Relaxed structures from a DFT study of interstitial Cl at the Cd core of the 30° Shockley partial in CdTe (F-43m)

They can include metastable forms and reference structures, such as a clean host or a free molecule. Learned potentials proposed many of the starting structures, and made any amorphous part.

The defect in the perfect supercell (Cd288ClTe288, charge +3), relaxed in r2SCAN:
577
Lattice="24.0947 -22.7167 0 24.0947 22.7167 0 0 0 18.5481" pbc="T T T"
Cd 29.441 -15.176 0.001
Te 29.422 -12.337 0.006
Cd 24.099 -11.356 0
Cd 32.1 -11.432 0.012
Te 32.058 -8.592 0.019
Te 24.091 -8.517 0.004
Cd 18.736 -7.573 -0.001
Cd 26.766 -7.576 0.01
Te 18.736 -4.734 0.002
Te 26.757 -4.736 0.013
Cd 21.412 -3.792 0.008
Cd 29.425 -3.784 0.022
Te 13.385 -0.95 -0.002
Te 21.419 -0.953 0.006
Te 29.447 -0.947 0.003
Cd 16.062 -0.01 0.003
Cd 24.093 -0.003 0.007
Te 16.066 2.829 0.005
Te 24.096 2.836 0.003
Cd 10.71 3.774 0
Cd 18.744 3.765 0.007
Te 10.71 6.615 0.005
Te 18.749 6.605 0.012
Cd 13.388 7.55 0.006
Cd 21.421 7.563 0.003
Te 13.387 10.395 0.016
Te 21.418 10.405 0.005
Cd 16.071 11.311 0.027
Cd 18.757 15.111 -0.002
Cd 34.732 -7.724 0.062
Te 34.495 -4.879 0.124
Te 16.074 14.165 0.07
Cd 37.134 -4.365 0.556
Te 36.171 2.751 2.233
Cd 22.759 -18.937 2.305
Te 22.753 -16.097 2.309
Te 30.783 -16.106 2.321
Cd 25.43 -15.157 2.316
Cd 17.394 -15.143 2.304
Te 17.394 -12.304 2.308
Te 25.421 -12.317 2.32
Te 33.454 -12.334 2.335
Cd 12.042 -11.352 2.305
Cd 20.071 -11.361 2.314
Cd 28.097 -11.38 2.329
Te 12.042 -8.514 2.308
Te 20.072 -8.522 2.317
Te 28.083 -8.54 2.333
Cd 14.72 -7.572 2.313
Cd 22.748 -7.58 2.324
Cd 30.759 -7.608 2.349
Te 6.685 -4.73 2.307
Te 14.72 -4.733 2.315
Te 22.748 -4.741 2.325
Cd 9.363 -3.787 2.31
Cd 17.398 -3.792 2.321
Cd 25.42 -3.791 2.334
Cd 41.481 -3.762 2.305
Te 1.333 -0.953 2.303
Te 17.402 -0.953 2.321
Te 25.433 -0.952 2.325
Te 33.422 -0.993 2.303
Te 9.368 -0.948 2.312
Te 41.47 -0.933 2.252
Cd 4.012 -0.008 2.308
Cd 12.046 -0.007 2.317
Cd 20.079 -0.011 2.325
Cd 28.105 -0.002 2.325
Cd 44.167 -0.004 2.288
Te 4.013 2.832 2.311
Te 12.048 2.832 2.319
Te 20.083 2.828 2.326
Te 28.108 2.837 2.314
Te 44.173 2.837 2.296
Cd 6.692 3.771 2.316
Cd 14.726 3.773 2.323
Cd 22.756 3.78 2.321
Cd 30.778 3.789 2.307
Cd 38.83 3.787 2.29
Te 14.726 6.613 2.327
Te 22.757 6.62 2.321
Te 30.785 6.626 2.303
Te 38.81 6.622 2.295
Cd 9.368 7.542 2.328
Cd 17.407 7.543 2.329
Cd 25.431 7.57 2.312
Cd 33.458 7.583 2.301
Te 17.411 10.385 2.342
Te 25.431 10.41 2.313
Te 33.46 10.418 2.302
Cd 12.041 11.295 2.345
Cd 20.083 11.347 2.325
Cd 28.106 11.358 2.305
Te 20.077 14.192 2.329
Te 28.105 14.198 2.307
Cd 22.756 15.142 2.313
Cd 30.781 15.147 2.304
Te 22.727 17.984 2.299
Cd 25.412 18.924 2.302
Te 36.119 -8.574 2.374
Cd 38.813 -7.721 2.43
Te 30.674 -4.767 2.381
Cd 36.081 -0.094 2.366
Cd 33.315 -3.822 2.494
Te 38.853 -4.873 2.618
Te 24.093 -19.882 4.624
Cd 26.771 -18.939 4.629
Te 18.734 -16.092 4.619
Te 26.769 -16.099 4.633
Cd 29.447 -15.159 4.639
Cd 21.413 -15.15 4.626
Te 13.379 -12.306 4.62
Te 21.409 -12.311 4.631
Te 29.441 -12.318 4.645
Cd 16.056 -11.359 4.627
Cd 24.085 -11.369 4.639
Te 16.057 -8.521 4.63
Te 24.081 -8.53 4.644
Cd 10.703 -7.568 4.625
Cd 18.733 -7.578 4.637
Te 10.704 -4.73 4.627
Te 18.735 -4.739 4.639
Te 42.81 -4.729 4.629
Cd 5.34 -3.789 4.622
Cd 13.381 -3.788 4.633
Cd 21.412 -3.798 4.646
Te 21.42 -0.959 4.64
Te 29.441 -0.952 4.646
Te 37.504 -0.997 4.617
Te 45.5 -0.95 4.607
Te 5.35 -0.949 4.625
Te 13.386 -0.949 4.634
Cd 8.029 -0.008 4.63
Cd 16.063 -0.008 4.639
Cd 24.093 -0.007 4.644
Cd 32.113 -0.002 4.642
Cd 40.177 0.007 4.603
Te 8.031 2.832 4.635
Te 16.066 2.831 4.641
Te 24.096 2.832 4.638
Te 32.136 2.831 4.611
Te 40.156 2.838 4.608
Cd 34.825 3.747 4.559
Cd 10.71 3.77 4.64
Cd 18.743 3.773 4.643
Cd 26.768 3.784 4.633
Cd 42.838 3.788 4.614
Te 10.709 6.61 4.646
Te 18.745 6.613 4.649
Te 26.77 6.623 4.628
Te 34.808 6.592 4.593
Cd 21.419 7.565 4.64
Cd 29.443 7.573 4.619
Cd 37.473 7.574 4.614
Te 21.418 10.407 4.644
Te 29.446 10.413 4.621
Cd 24.094 11.356 4.631
Cd 32.118 11.368 4.616
Te 24.088 14.198 4.631
Te 32.121 14.205 4.621
Cd 18.745 15.144 4.648
Cd 26.766 15.143 4.625
Te 26.755 17.983 4.619
Cd 21.402 18.925 4.628
Cd 24.086 22.711 4.618
Cd 32.118 -11.383 4.654
Te 32.107 -8.54 4.663
Cd 26.755 -7.586 4.655
Cd 34.78 -7.613 4.694
Te 34.767 -4.767 4.726
Te 26.727 -4.746 4.669
Cd 29.386 -3.789 4.712
Cd 13.388 7.542 4.651
Te 13.388 10.384 4.665
Cd 16.076 11.288 4.676
Te 16.09 14.129 4.726
Cd 37.427 -3.825 4.859
Cd 22.756 -18.932 6.941
Te 22.754 -16.093 6.944
Cd 17.398 -15.143 6.939
Te 17.396 -12.305 6.944
Cd 12.039 -11.353 6.935
Te 12.04 -8.515 6.942
Cd 14.717 -7.572 6.947
Te 6.686 -4.728 6.938
Cd 9.364 -3.786 6.944
Te 1.335 -0.949 6.933
Te 9.37 -0.947 6.947
Te 41.495 -0.949 6.922
Cd 4.013 -0.004 6.942
Cd 36.134 -0.002 6.913
Cd 44.175 0.001 6.93
Te 4.017 2.836 6.946
Te 28.113 2.839 6.948
Te 36.144 2.833 6.902
Te 44.172 2.84 6.933
Cd 30.789 3.785 6.93
Cd 38.817 3.793 6.928
Te 30.786 6.624 6.932
Te 38.815 6.629 6.93
Cd 25.434 7.569 6.947
Cd 33.462 7.572 6.9
Te 25.435 10.41 6.946
Te 33.46 10.411 6.925
Cd 28.109 11.359 6.94
Te 28.108 14.199 6.94
Cd 30.782 15.15 6.938
Te 22.741 17.984 6.945
Cd 25.422 18.927 6.941
Te 30.789 -16.097 6.957
Cd 25.431 -15.15 6.951
Te 25.43 -12.31 6.955
Te 33.465 -12.315 6.97
Cd 20.073 -11.362 6.951
Cd 28.106 -11.367 6.964
Te 20.072 -8.523 6.955
Te 28.102 -8.526 6.97
Te 36.144 -8.535 6.998
Cd 22.748 -7.581 6.964
Cd 30.775 -7.582 6.984
Cd 38.821 -7.596 7.013
Te 14.718 -4.734 6.95
Te 22.742 -4.741 6.971
Te 30.772 -4.741 7.001
Cd 17.395 -3.793 6.956
Cd 25.412 -3.789 6.993
Cd 33.44 -3.79 7.044
Cd 41.498 -3.789 6.967
Te 17.402 -0.954 6.957
Te 25.43 -0.95 6.965
Te 33.461 -0.953 6.953
Cd 12.048 -0.006 6.953
Cd 20.08 -0.017 6.958
Cd 28.102 0.001 6.963
Te 12.05 2.833 6.958
Te 20.087 2.821 6.954
Cd 6.694 3.779 6.952
Cd 14.729 3.771 6.962
Cd 22.758 3.779 6.956
Te 14.731 6.611 6.969
Te 22.76 6.619 6.954
Cd 17.409 7.548 6.973
Cd 9.372 7.559 6.964
Te 17.414 10.388 6.998
Cd 12.047 11.338 6.98
Cd 20.084 11.354 6.962
Te 20.077 14.198 6.966
Cd 22.756 15.142 6.953
Te 38.827 -4.754 7.116
Te 37.486 -0.948 9.222
Te 45.518 -0.946 9.243
Cd 40.159 0.016 9.238
Te 40.16 2.851 9.242
Cd 34.784 3.826 9.194
Te 34.795 6.657 9.229
Cd 37.477 7.59 9.243
Cd 32.12 11.367 9.24
Te 24.099 -19.876 9.257
Cd 26.776 -18.931 9.264
Te 18.742 -16.084 9.257
Te 26.775 -16.091 9.268
Cd 21.42 -15.142 9.263
Cd 29.451 -15.148 9.274
Te 13.381 -12.291 9.254
Te 21.418 -12.303 9.268
Te 29.451 -12.307 9.28
Cd 16.059 -11.351 9.26
Cd 24.095 -11.361 9.275
Cd 32.128 -11.366 9.288
Te 16.058 -8.513 9.266
Te 24.095 -8.521 9.28
Te 32.127 -8.523 9.297
Cd 10.702 -7.568 9.259
Cd 18.735 -7.574 9.272
Cd 26.77 -7.575 9.291
Cd 34.799 -7.576 9.31
Te 10.701 -4.729 9.263
Te 18.732 -4.735 9.277
Te 26.774 -4.734 9.299
Te 34.815 -4.735 9.341
Te 42.824 -4.732 9.291
Cd 5.354 -3.786 9.259
Cd 13.379 -3.79 9.269
Cd 21.406 -3.791 9.287
Cd 29.45 -3.789 9.326
Te 13.385 -0.951 9.271
Te 21.418 -0.953 9.28
Te 5.358 -0.946 9.257
Te 29.443 -0.949 9.28
Cd 0.006 0 9.253
Cd 8.035 -0.001 9.266
Cd 16.063 -0.012 9.276
Cd 24.092 -0.002 9.283
Cd 32.112 0.003 9.267
Te 8.036 2.839 9.269
Te 16.067 2.827 9.279
Te 24.098 2.838 9.275
Te 32.123 2.842 9.251
Cd 10.713 3.781 9.275
Cd 18.75 3.75 9.275
Cd 26.772 3.787 9.266
Cd 42.84 3.795 9.252
Te 10.714 6.622 9.281
Te 18.762 6.588 9.272
Te 26.772 6.626 9.265
Cd 13.394 7.559 9.286
Cd 21.427 7.564 9.275
Cd 29.448 7.574 9.251
Te 13.393 10.402 9.295
Te 21.428 10.405 9.274
Te 29.447 10.413 9.257
Cd 16.063 11.362 9.303
Cd 24.103 11.353 9.267
Te 16.06 14.207 9.34
Te 24.1 14.194 9.264
Te 32.12 14.205 9.255
Cd 18.741 15.141 9.286
Cd 26.776 15.143 9.261
Te 26.772 17.984 9.253
Cd 21.41 18.93 9.27
Cd 37.493 -3.786 9.441
Cd 36.094 0.099 11.446
Te 41.513 -0.935 11.545
Te 36.128 2.92 11.521
Cd 38.82 3.823 11.547
Cd 33.448 7.608 11.542
Cd 22.768 -18.923 11.575
Te 22.764 -16.084 11.58
Te 30.794 -16.089 11.591
Cd 17.405 -15.125 11.571
Cd 25.441 -15.141 11.587
Te 17.402 -12.289 11.578
Te 25.441 -12.3 11.592
Te 33.472 -12.303 11.606
Cd 20.08 -11.352 11.585
Cd 28.117 -11.356 11.598
Cd 12.042 -11.342 11.57
Te 12.041 -8.505 11.578
Te 20.078 -8.513 11.59
Te 28.121 -8.514 11.607
Te 36.156 -8.521 11.62
Cd 14.719 -7.567 11.584
Cd 22.754 -7.573 11.596
Cd 30.795 -7.567 11.616
Te 6.686 -4.731 11.58
Te 14.718 -4.729 11.588
Te 22.754 -4.733 11.601
Te 30.815 -4.726 11.638
Cd 9.364 -3.787 11.584
Cd 17.394 -3.789 11.595
Cd 25.427 -3.785 11.61
Cd 41.475 -3.777 11.601
Te 17.402 -0.951 11.595
Te 1.354 -0.945 11.565
Te 9.368 -0.948 11.585
Te 25.433 -0.946 11.6
Te 33.461 -0.937 11.585
Cd 4.029 0.003 11.577
Cd 12.047 -0.008 11.59
Cd 20.08 -0.011 11.6
Cd 28.106 0.005 11.597
Cd 44.192 0.011 11.56
Te 4.024 2.843 11.58
Te 12.049 2.831 11.592
Te 20.086 2.827 11.6
Te 28.109 2.843 11.586
Te 44.184 2.85 11.567
Cd 6.701 3.787 11.588
Cd 14.726 3.769 11.597
Cd 22.759 3.781 11.594
Cd 30.781 3.794 11.568
Te 14.728 6.609 11.602
Te 22.762 6.621 11.594
Te 30.784 6.632 11.571
Te 38.82 6.658 11.563
Cd 17.418 7.51 11.586
Cd 9.376 7.571 11.597
Cd 25.438 7.57 11.586
Te 17.439 10.347 11.567
Te 25.436 10.411 11.587
Te 33.457 10.441 11.565
Cd 12.057 11.348 11.611
Cd 20.095 11.35 11.595
Cd 28.113 11.358 11.579
Te 20.091 14.192 11.594
Te 28.109 14.199 11.581
Cd 22.767 15.139 11.583
Cd 30.786 15.145 11.578
Te 22.772 17.98 11.57
Cd 25.447 18.931 11.575
Cd 38.814 -7.52 11.653
Cd 33.495 -3.778 11.661
Te 38.787 -4.675 11.802
Te 37.484 -0.753 13.766
Cd 40.202 0.08 13.837
Cd 34.766 3.872 13.82
Te 16.131 14.049 13.838
Te 24.112 -19.868 13.89
Cd 26.788 -18.924 13.899
Te 18.752 -16.058 13.89
Te 26.783 -16.083 13.904
Cd 21.432 -15.128 13.897
Cd 29.46 -15.141 13.911
Te 13.383 -12.274 13.89
Te 21.423 -12.291 13.903
Te 29.459 -12.299 13.916
Cd 24.1 -11.354 13.909
Cd 32.135 -11.356 13.923
Cd 16.063 -11.342 13.896
Te 16.061 -8.505 13.902
Te 24.096 -8.514 13.914
Te 32.144 -8.509 13.936
Cd 10.704 -7.568 13.9
Cd 18.738 -7.568 13.908
Cd 26.77 -7.571 13.92
Cd 34.823 -7.587 13.93
Te 10.702 -4.729 13.903
Te 18.737 -4.73 13.912
Te 26.77 -4.731 13.926
Te 42.871 -4.731 13.885
Cd 5.35 -3.788 13.9
Cd 13.38 -3.788 13.908
Cd 21.413 -3.79 13.918
Cd 29.441 -3.782 13.936
Te 21.42 -0.951 13.918
Te 5.354 -0.948 13.899
Te 13.385 -0.949 13.909
Te 29.449 -0.942 13.916
Te 45.55 -0.94 13.865
Cd 0.034 0.009 13.884
Cd 8.032 -0.005 13.905
Cd 16.063 -0.01 13.914
Cd 24.093 0 13.918
Cd 32.117 0.012 13.901
Te 8.032 2.835 13.906
Te 16.067 2.829 13.915
Te 24.098 2.839 13.914
Te 32.122 2.852 13.889
Te 40.178 2.905 13.867
Cd 10.71 3.771 13.911
Cd 18.745 3.768 13.918
Cd 26.772 3.788 13.907
Cd 42.864 3.826 13.88
Te 10.707 6.612 13.913
Te 18.748 6.607 13.921
Te 26.775 6.627 13.905
Te 34.791 6.695 13.867
Cd 13.383 7.546 13.921
Cd 21.421 7.561 13.912
Cd 29.45 7.576 13.894
Cd 37.479 7.608 13.877
Te 13.384 10.388 13.929
Te 21.423 10.403 13.915
Te 29.449 10.415 13.898
Cd 16.093 11.216 13.883
Cd 24.099 11.354 13.907
Cd 32.123 11.366 13.895
Te 24.095 14.196 13.906
Te 32.122 14.205 13.898
Cd 18.755 15.142 13.914
Cd 26.772 15.143 13.9
Te 26.766 17.984 13.902
Cd 21.45 18.935 13.885
Te 34.851 -4.732 13.998
Cd 37.418 -3.558 14.099
Cl 39.431 -5.417 15.617
Cd 36.082 0.211 16.015
Te 41.579 -0.883 16.133
Cd 22.792 -18.907 16.21
Te 22.77 -16.071 16.217
Te 30.792 -16.095 16.229
Cd 17.414 -15.113 16.208
Cd 25.448 -15.136 16.223
Te 17.405 -12.278 16.216
Te 25.438 -12.297 16.227
Te 33.472 -12.313 16.238
Cd 28.114 -11.357 16.232
Cd 12.043 -11.347 16.215
Cd 20.084 -11.347 16.222
Te 12.043 -8.509 16.219
Te 20.079 -8.509 16.227
Te 28.109 -8.516 16.239
Cd 38.91 -7.938 16.192
Cd 14.72 -7.569 16.223
Cd 22.755 -7.571 16.232
Cd 30.781 -7.568 16.242
Te 6.686 -4.731 16.219
Te 14.72 -4.731 16.226
Te 22.752 -4.733 16.236
Cd 9.364 -3.787 16.223
Cd 17.397 -3.79 16.232
Cd 25.424 -3.785 16.241
Cd 33.451 -3.755 16.245
Cd 41.608 -3.725 16.21
Te 17.402 -0.951 16.232
Te 1.341 -0.947 16.213
Te 9.368 -0.948 16.223
Te 25.433 -0.946 16.236
Te 33.49 -0.921 16.217
Cd 4.019 -0.002 16.218
Cd 12.047 -0.008 16.229
Cd 20.079 -0.011 16.236
Cd 28.105 0.004 16.232
Cd 44.259 0.054 16.176
Te 4.019 2.838 16.22
Te 12.049 2.832 16.23
Te 20.085 2.828 16.236
Te 28.112 2.842 16.226
Te 44.205 2.883 16.198
Te 36.127 3.003 16.155
Cd 6.697 3.781 16.225
Cd 14.727 3.77 16.234
Cd 22.758 3.781 16.233
Cd 30.784 3.796 16.21
Cd 38.838 3.854 16.177
Te 14.729 6.61 16.238
Te 22.759 6.621 16.232
Te 30.788 6.632 16.215
Te 38.825 6.684 16.199
Cd 17.41 7.54 16.244
Cd 9.377 7.56 16.233
Cd 25.434 7.57 16.223
Cd 33.461 7.586 16.212
Te 25.434 10.41 16.225
Te 33.461 10.424 16.215
Cd 12.052 11.348 16.247
Cd 20.082 11.339 16.231
Cd 28.11 11.358 16.218
Te 20.083 14.185 16.229
Te 28.108 14.198 16.219
Cd 22.761 15.142 16.224
Cd 30.784 15.147 16.218
Te 22.746 17.983 16.223
Cd 25.428 18.929 16.221
Te 36.155 -8.509 16.271
Te 30.783 -4.725 16.259
Te 17.409 10.381 16.251
Te 38.357 -3.046 17.028
Te 37.531 -0.683 18.338
Cd 40.297 0.136 18.446
Te 24.094 -19.884 18.534
Cd 26.772 -18.945 18.54
Te 26.763 -16.105 18.543
Te 18.756 -16.046 18.529
Cd 21.438 -15.124 18.538
Te 13.382 -12.292 18.534
Te 21.421 -12.289 18.542
Cd 16.06 -11.351 18.538
Te 16.059 -8.513 18.542
Cd 10.703 -7.569 18.538
Te 42.783 -4.755 18.545
Te 10.703 -4.731 18.54
Cd 5.346 -3.788 18.537
Cd 13.381 -3.789 18.546
Te 5.352 -0.948 18.537
Te 45.508 -0.949 18.519
Cd 8.03 -0.005 18.542
Cd 32.112 0.012 18.521
Te 8.032 2.835 18.544
Te 32.122 2.844 18.534
Te 40.2 2.944 18.497
Cd 26.77 3.786 18.544
Cd 34.785 3.809 18.524
Cd 42.894 3.844 18.522
Te 26.771 6.625 18.542
Te 34.801 6.641 18.533
Cd 29.446 7.575 18.534
Cd 37.479 7.589 18.528
Te 29.447 10.414 18.536
Cd 24.094 11.353 18.543
Cd 32.121 11.365 18.533
Te 24.091 14.195 18.543
Te 32.121 14.203 18.536
Cd 26.769 15.142 18.537
Te 26.763 17.982 18.538
Cd 21.385 18.927 18.527
Cd 24.096 22.708 18.533
